Relaxed structures from a DFT study of an adlayer of TiCp on Si-terminated TiSi(210) (axes b < c < a)

They can include metastable forms and reference structures, such as a clean host or a free molecule. Learned potentials proposed many of the starting structures, and made any amorphous part.

A slab (C15H15Si32Ti35, net moment 1 μB), relaxed in rev-vdW-DF2 with the first 36 atoms held:
97
Lattice="10.9641 0 0 -4.5495 8.8918 0 0 0 27.5" pbc="T T F"
Si -0.157 1.901 6
Si 4.657 3.206 6
Si -2.432 6.347 6
Si 2.382 7.652 6
Ti 2.087 3.151 6.142
Ti 6.984 4.295 6.142
Ti -0.188 7.597 6.142
Ti 4.709 8.741 6.142
Ti 1.447 0.019 6.636
Ti 6.344 1.162 6.636
Ti -0.828 4.465 6.636
Ti 4.069 5.608 6.636
Si 3.774 1.107 6.778
Si 8.588 2.413 6.778
Si 1.499 5.553 6.778
Si 6.313 6.859 6.778
Si 8.401 0.67 8.426
Si 2.251 1.975 8.426
Si 6.126 5.116 8.426
Si -0.024 6.421 8.426
Ti -0.319 1.92 8.568
Ti 4.578 3.064 8.568
Ti -2.594 6.366 8.568
Ti 2.303 7.51 8.568
Ti 7.73 3.234 9.062
Ti 1.663 4.377 9.062
Ti 5.455 7.68 9.062
Ti -0.612 8.823 9.062
Si 6.182 1.181 9.204
Si -0.907 4.322 9.204
Si 3.907 5.627 9.204
Si -3.182 8.768 9.204
Si -0.155 0.744 10.852
Si 3.72 3.885 10.852
Si -2.43 5.19 10.852
Si 1.445 8.331 10.852
Ti 8.241 0.653 11.014
Ti 5.957 5.148 10.995
Ti -0.116 6.265 11.042
Ti 2.161 1.835 11.068
Ti 5.313 1.975 11.531
Si 7.65 3.093 11.543
Ti -0.723 3.154 11.544
Ti 3.065 6.451 11.528
Ti -3.005 7.596 11.547
Si -0.761 8.813 11.615
Si 1.521 4.365 11.671
Si 5.395 7.556 11.672
Si 6.126 3.873 13.206
Ti -2.544 5.07 13.29
Ti 1.32 8.36 13.319
Ti -0.214 0.661 13.408
Ti 3.588 3.919 13.407
Si 3.928 8.372 13.423
Si -0.984 7.173 13.464
Si 1.3 2.746 13.596
Ti 7.867 1.923 13.691
Ti 2.984 0.85 13.779
Ti 0.624 5.286 13.861
Ti 5.678 6.253 13.886
Si 2.947 6.381 14.2
Si -0.999 3.237 14.262
Si -3.147 7.682 14.322
Si 5.326 1.805 14.367
Ti 6.722 3.831 15.581
Ti 7.311 0.248 15.699
Ti -1.903 5.67 15.816
H 1.295 5.489 15.874
H 5.423 6.671 15.875
H 0.084 7.891 16.242
H 3.753 4.542 16.322
C 5.705 5.662 16.268
C 0.336 5.666 16.407
C 4.77 4.661 16.692
C -0.178 6.962 16.745
H 5.595 8.838 16.811
C 6.935 5.466 17.029
C 9.135 0.054 17.207
H 7.597 6.336 17.234
H -0.054 3.65 17.316
C -0.262 4.718 17.302
H 8.917 2.275 17.372
H 3.877 6.827 17.44
C 8.485 1.285 17.492
C 3.682 7.89 17.516
C 5.399 3.847 17.652
C -1.11 6.803 17.789
C 6.705 4.327 17.888
C 7.18 0.982 17.978
C 2.479 8.467 17.99
H 4.938 2.969 18.1
C -1.15 5.414 18.137
H 6.436 1.693 18.309
H -1.689 7.598 18.256
H 1.597 7.919 18.312
H 7.421 3.886 18.576
H -1.769 4.978 18.916

A slab (C15H15Si32Ti35, net moment 1.2 μB), relaxed in rev-vdW-DF2 with the first 36 atoms held:
97
Lattice="10.9641 0 0 -4.5495 8.8918 0 0 0 27.5" pbc="T T F"
Si -0.157 1.901 6
Si 4.657 3.206 6
Si -2.432 6.347 6
Si 2.382 7.652 6
Ti 2.087 3.151 6.142
Ti 6.984 4.295 6.142
Ti -0.188 7.597 6.142
Ti 4.709 8.741 6.142
Ti 1.447 0.019 6.636
Ti 6.344 1.162 6.636
Ti -0.828 4.465 6.636
Ti 4.069 5.608 6.636
Si 3.774 1.107 6.778
Si 8.588 2.413 6.778
Si 1.499 5.553 6.778
Si 6.313 6.859 6.778
Si 8.401 0.67 8.426
Si 2.251 1.975 8.426
Si 6.126 5.116 8.426
Si -0.024 6.421 8.426
Ti -0.319 1.92 8.568
Ti 4.578 3.064 8.568
Ti -2.594 6.366 8.568
Ti 2.303 7.51 8.568
Ti 7.73 3.234 9.062
Ti 1.663 4.377 9.062
Ti 5.455 7.68 9.062
Ti -0.612 8.823 9.062
Si 6.182 1.181 9.204
Si -0.907 4.322 9.204
Si 3.907 5.627 9.204
Si -3.182 8.768 9.204
Si -0.155 0.744 10.852
Si 3.72 3.885 10.852
Si -2.43 5.19 10.852
Si 1.445 8.331 10.852
Ti 8.235 0.7 11.017
Ti 2.158 1.828 11.046
Ti 5.959 5.105 11.008
Ti -0.102 6.272 11.022
Ti 5.335 2.003 11.528
Ti -0.744 3.155 11.512
Ti 3.048 6.43 11.534
Ti -3.002 7.609 11.549
Si 1.509 4.362 11.638
Si 5.383 7.549 11.578
Si -0.749 8.831 11.621
Si 7.651 3.1 11.654
Si 3.854 8.346 13.248
Ti 3.563 3.895 13.326
Ti -2.565 5.107 13.311
Ti -0.248 0.608 13.394
Si 6.148 3.901 13.413
Si -0.986 7.157 13.36
Ti 1.305 8.349 13.411
Si 1.276 2.725 13.52
Ti 5.615 6.365 13.742
Ti 2.916 0.804 13.783
Ti 0.697 5.305 13.814
Ti 7.904 1.845 13.889
Si -0.954 3.318 14.184
Si 5.205 1.895 14.26
Si 3.078 6.273 14.363
Si -3.2 7.641 14.365
Ti -1.415 5.953 15.607
Ti 4.544 8.23 15.597
Ti 4.812 4.516 15.671
H 7.942 2.246 16.076
C 8.35 1.325 16.539
H -0.415 1.77 16.67
H 1.121 7.091 16.851
H 6.495 0.178 17.046
C 9.709 1.145 16.961
H 0.798 4.432 17.084
C 7.567 0.308 17.166
H 2.687 2.953 17.215
C 0.214 6.594 17.186
H 5.16 1.889 17.275
C 0.043 5.186 17.293
C 3.607 3.491 17.433
C 4.912 2.931 17.452
C -1.011 7.219 17.561
H -1.208 8.289 17.573
C -1.291 4.941 17.728
C 3.72 4.875 17.735
H 6.913 3.859 17.822
C 5.834 3.968 17.751
H 2.894 5.576 17.793
C 5.206 8.889 17.789
H -1.727 3.959 17.9
C 5.1 5.171 17.931
C -1.939 6.196 17.896
C 3.883 8.375 17.916
H 5.52 6.139 18.183
H -2.97 6.346 18.208
H 6.103 8.476 18.249
H 3.586 7.508 18.5

A slab (C20H20Si32Ti36), relaxed in rev-vdW-DF2 with the first 36 atoms held:
108
Lattice="10.9641 0 0 -4.5495 8.8918 0 0 0 27.5" pbc="T T F"
Si -0.157 1.901 6
Si 4.657 3.206 6
Si -2.432 6.347 6
Si 2.382 7.652 6
Ti 2.087 3.151 6.142
Ti 6.984 4.295 6.142
Ti -0.188 7.597 6.142
Ti 4.709 8.741 6.142
Ti 1.447 0.019 6.636
Ti 6.344 1.162 6.636
Ti -0.828 4.465 6.636
Ti 4.069 5.608 6.636
Si 3.774 1.107 6.778
Si 8.588 2.413 6.778
Si 1.499 5.553 6.778
Si 6.313 6.859 6.778
Si 8.401 0.67 8.426
Si 2.251 1.975 8.426
Si 6.126 5.116 8.426
Si -0.024 6.421 8.426
Ti -0.319 1.92 8.568
Ti 4.578 3.064 8.568
Ti -2.594 6.366 8.568
Ti 2.303 7.51 8.568
Ti 7.73 3.234 9.062
Ti 1.663 4.377 9.062
Ti 5.455 7.68 9.062
Ti -0.612 8.823 9.062
Si 6.182 1.181 9.204
Si -0.907 4.322 9.204
Si 3.907 5.627 9.204
Si -3.182 8.768 9.204
Si -0.155 0.744 10.852
Si 3.72 3.885 10.852
Si -2.43 5.19 10.852
Si 1.445 8.331 10.852
Ti 8.235 0.648 11.038
Ti 2.158 1.841 11.039
Ti 5.957 5.151 10.979
Ti -0.112 6.269 11.042
Ti 5.317 1.996 11.498
Ti -0.72 3.153 11.511
Ti 3.062 6.459 11.509
Ti -3.007 7.597 11.546
Si 7.66 3.081 11.568
Si -0.761 8.818 11.623
Si 1.521 4.383 11.66
Si 5.37 7.562 11.676
Si 6.143 3.95 13.193
Ti -2.506 5.024 13.317
Ti -0.178 0.618 13.357
Ti 3.596 3.952 13.38
Si -0.968 7.136 13.414
Ti 1.284 8.382 13.401
Si 1.322 2.731 13.484
Si 3.923 8.4 13.537
Ti 2.954 0.822 13.818
Ti 7.833 1.968 13.793
Ti 0.638 5.276 13.893
Ti 5.609 6.288 13.903
Si 2.959 6.339 14.138
Si 5.269 1.957 14.172
Si -0.928 3.135 14.173
Si -3.127 7.591 14.271
H 2.794 2.026 15.572
Ti 6.49 3.862 15.619
H 1.492 5.041 15.774
H 5.589 6.821 15.9
Ti 6.368 0.47 16.023
Ti -1.66 5.142 15.972
Ti -0.94 7.972 15.959
H 9.435 0.157 16.077
C 2.903 1.155 16.269
C 5.807 5.799 16.312
C 0.539 4.996 16.364
H 0.797 0.417 16.506
H 3.768 4.871 16.604
C 8.62 0.199 16.795
H 0.344 2.787 16.754
C 1.822 0.437 16.868
C 4.818 4.915 16.881
C 0.073 3.806 17.018
C 7.079 5.493 16.984
H -3.073 6.271 17.028
H 3.466 6.947 17.017
H 0.555 7.128 17.012
C 4.092 0.912 17.078
H 4.943 1.637 17.069
C -0.024 6.144 17.056
H 8.514 2.376 17.241
C 3.319 7.988 17.277
C 8.113 1.38 17.396
C 5.445 4.097 17.845
C 6.802 4.464 17.947
C -2.241 8.651 18.003
C -0.748 4.195 18.092
C -0.811 5.608 18.14
C 3.676 0.066 18.161
C 2.347 8.48 18.182
C 7.045 1.001 18.256
H 4.947 3.32 18.421
H 7.526 4.007 18.616
H -2.832 7.998 18.644
H -1.258 3.512 18.769
H 1.67 7.866 18.767
H 6.456 1.669 18.879
H -1.395 6.186 18.851
H -0.237 8.574 18.952

A slab (C20H20Si32Ti36, net moment 0.6 μB), relaxed in rev-vdW-DF2 with the first 36 atoms held:
108
Lattice="10.9641 0 0 -4.5495 8.8918 0 0 0 27.5" pbc="T T F"
Si -0.157 1.901 6
Si 4.657 3.206 6
Si -2.432 6.347 6
Si 2.382 7.652 6
Ti 2.087 3.151 6.142
Ti 6.984 4.295 6.142
Ti -0.188 7.597 6.142
Ti 4.709 8.741 6.142
Ti 1.447 0.019 6.636
Ti 6.344 1.162 6.636
Ti -0.828 4.465 6.636
Ti 4.069 5.608 6.636
Si 3.774 1.107 6.778
Si 8.588 2.413 6.778
Si 1.499 5.553 6.778
Si 6.313 6.859 6.778
Si 8.401 0.67 8.426
Si 2.251 1.975 8.426
Si 6.126 5.116 8.426
Si -0.024 6.421 8.426
Ti -0.319 1.92 8.568
Ti 4.578 3.064 8.568
Ti -2.594 6.366 8.568
Ti 2.303 7.51 8.568
Ti 7.73 3.234 9.062
Ti 1.663 4.377 9.062
Ti 5.455 7.68 9.062
Ti -0.612 8.823 9.062
Si 6.182 1.181 9.204
Si -0.907 4.322 9.204
Si 3.907 5.627 9.204
Si -3.182 8.768 9.204
Si -0.155 0.744 10.852
Si 3.72 3.885 10.852
Si -2.43 5.19 10.852
Si 1.445 8.331 10.852
Ti 8.234 0.665 11.023
Ti 2.161 1.842 11.025
Ti 5.961 5.138 11.011
Ti -0.109 6.28 11.041
Ti 5.325 2.01 11.503
Ti -0.727 3.144 11.467
Ti 3.051 6.444 11.504
Ti -3.005 7.6 11.527
Si 7.661 3.093 11.608
Si 1.509 4.382 11.65
Si 5.367 7.556 11.64
Si -0.756 8.822 11.636
Ti -0.201 0.605 13.329
Ti 3.592 3.942 13.341
Si 6.191 3.963 13.289
Si 1.304 2.718 13.444
Ti -2.494 5.074 13.368
Si -0.961 7.155 13.436
Si 3.917 8.332 13.43
Ti 1.289 8.392 13.481
Ti 2.932 0.838 13.826
Ti 7.811 1.851 13.841
Ti 0.607 5.243 13.933
Ti 5.624 6.316 13.852
Si -0.972 3.098 14.034
Si 5.193 2.016 14.123
Si 2.951 6.284 14.131
Si -3.152 7.627 14.217
H 8.987 1.104 15.527
H 2.328 1.921 15.534
H -0.299 4.447 15.65
Ti 6.35 3.841 15.799
H 5.464 6.888 15.807
Ti -0.999 8.055 16.006
Ti 5.974 0.77 16.12
Ti 1.533 6.908 16.228
C 8.175 0.982 16.277
C 2.589 1.13 16.284
C 5.666 5.924 16.341
C 0.325 5.074 16.35
H 3.667 4.956 16.47
H 0.621 0.1 16.647
H 2.122 3.787 16.694
H 3.724 7.646 16.684
C 4.675 5.026 16.854
C 3.275 8.623 16.919
C 1.649 0.279 16.953
H 4.551 1.969 16.968
C 7.615 2.058 17.05
H 8.032 3.085 16.987
C 1.494 4.607 17.03
H -3.201 6.288 16.987
C 3.81 1.126 17.063
C 6.846 5.729 17.128
H -1.374 6.317 17.137
C -0.276 6.12 17.167
C 5.248 4.278 17.91
C 7.138 0.066 18.133
C 6.583 4.728 18.085
C -2.267 8.639 18.099
C 3.586 0.279 18.191
C 6.974 1.46 18.194
C 1.645 5.358 18.214
C 0.562 6.255 18.333
H 4.74 3.516 18.498
H 7.302 4.34 18.805
H -2.709 7.918 18.786
H 2.48 5.279 18.91
H 2.248 8.246 18.88
H 4.314 0.062 18.967
H 6.425 1.992 18.968
H 0.395 6.935 19.163

A slab (C20H20Si32Ti36), relaxed in rev-vdW-DF2 with the first 36 atoms held:
108
Lattice="10.9641 0 0 -4.5495 8.8918 0 0 0 27.5" pbc="T T F"
Si -0.157 1.901 6
Si 4.657 3.206 6
Si -2.432 6.347 6
Si 2.382 7.652 6
Ti 2.087 3.151 6.142
Ti 6.984 4.295 6.142
Ti -0.188 7.597 6.142
Ti 4.709 8.741 6.142
Ti 1.447 0.019 6.636
Ti 6.344 1.162 6.636
Ti -0.828 4.465 6.636
Ti 4.069 5.608 6.636
Si 3.774 1.107 6.778
Si 8.588 2.413 6.778
Si 1.499 5.553 6.778
Si 6.313 6.859 6.778
Si 8.401 0.67 8.426
Si 2.251 1.975 8.426
Si 6.126 5.116 8.426
Si -0.024 6.421 8.426
Ti -0.319 1.92 8.568
Ti 4.578 3.064 8.568
Ti -2.594 6.366 8.568
Ti 2.303 7.51 8.568
Ti 7.73 3.234 9.062
Ti 1.663 4.377 9.062
Ti 5.455 7.68 9.062
Ti -0.612 8.823 9.062
Si 6.182 1.181 9.204
Si -0.907 4.322 9.204
Si 3.907 5.627 9.204
Si -3.182 8.768 9.204
Si -0.155 0.744 10.852
Si 3.72 3.885 10.852
Si -2.43 5.19 10.852
Si 1.445 8.331 10.852
Ti 8.236 0.645 11.038
Ti 2.159 1.84 11.039
Ti 5.958 5.15 10.979
Ti -0.11 6.268 11.042
Ti 5.319 1.996 11.499
Ti -0.717 3.153 11.512
Ti 3.064 6.46 11.512
Ti -3.004 7.597 11.546
Si 7.664 3.08 11.566
Si -0.759 8.817 11.624
Si 1.524 4.382 11.66
Si 5.373 7.562 11.677
Si 6.147 3.947 13.192
Ti -2.502 5.021 13.319
Ti -0.172 0.617 13.358
Ti 3.603 3.95 13.381
Si -0.962 7.131 13.412
Ti 1.289 8.376 13.399
Si 1.329 2.729 13.485
Si 3.928 8.402 13.542
Ti 2.96 0.821 13.818
Ti 7.842 1.968 13.791
Ti 0.647 5.274 13.894
Ti 5.618 6.286 13.902
Si 2.969 6.34 14.142
Si 5.28 1.95 14.173
Si -0.919 3.134 14.175
Si -3.119 7.591 14.27
H 2.825 2.018 15.579
Ti 6.525 3.857 15.611
H 1.524 5.029 15.758
H 5.615 6.809 15.905
Ti 6.432 0.456 16.01
Ti -1.622 5.132 15.976
Ti -0.902 7.963 15.951
H 9.501 0.143 16.081
C 2.943 1.145 16.273
C 5.839 5.789 16.317
C 0.575 4.986 16.355
H 0.84 0.404 16.526
H 3.805 4.853 16.619
H 0.38 2.778 16.746
C 8.683 0.184 16.795
C 1.868 0.424 16.879
C 4.858 4.9 16.889
C 0.112 3.797 17.013
C 7.116 5.487 16.98
H -3.038 6.266 17.02
H 3.526 6.932 17.009
H 0.599 7.118 17.001
C 4.138 0.902 17.073
H 4.992 1.622 17.056
C 0.019 6.136 17.051
H 8.572 2.36 17.241
C 3.378 7.973 17.269
C 8.172 1.363 17.395
C 5.494 4.079 17.844
C 6.85 4.451 17.939
C -2.184 8.635 18.008
C -0.698 4.188 18.095
C -0.758 5.601 18.142
C 3.733 0.054 18.156
C 7.099 0.984 18.246
C 2.4 8.463 18.169
H 5.003 3.297 18.42
H 7.58 3.996 18.603
H 1.721 7.846 18.75
H -2.769 7.979 18.652
H -1.203 3.507 18.777
H 6.506 1.65 18.868
H -1.336 6.179 18.859
H -0.173 8.561 18.941
